Relaxed surfaces of PbSnS2 (P21/m)

Miller indices refer to the conventional cell with roughly a = 4.3 Å, b = 4.1 Å, c = 11.5 Å, beta = 90.5°. A slab's termination, or an adsorbate's site, needn't be the most stable one. Unless it was free, the lattice is the bulk crystal's, which may come from another functional.

A (001) slab (2 Pb, 4 S and 2 Sn atoms), relaxed in r2SCAN+rVV10:
8
Lattice="4.0645 0 0 0 4.3489 0 0 0 22.9972" pbc="T T F"
Pb 3.048 0.273 7.219
S 1.016 2.183 7.542
S 3.048 4.275 9.856
Sn 1.016 2.547 10.129
Sn 3.048 1.569 12.868
S 1.016 4.189 13.141
S 3.048 1.933 15.455
Pb 1.016 3.842 15.778

A (001) slab (2 Pb, 4 S and 2 Sn atoms), relaxed in r2SCAN+rVV10:
8
Lattice="4.0645 0 0 0 4.3489 0 0 0 23.2187" pbc="T T F"
Sn 3.048 1.611 7.258
S 1.016 4.217 7.509
S 3.048 1.966 9.829
Pb 1.016 3.853 10.153
Pb 3.048 0.496 13.066
S 1.016 2.382 13.389
S 3.048 0.131 15.71
Sn 1.016 2.738 15.961
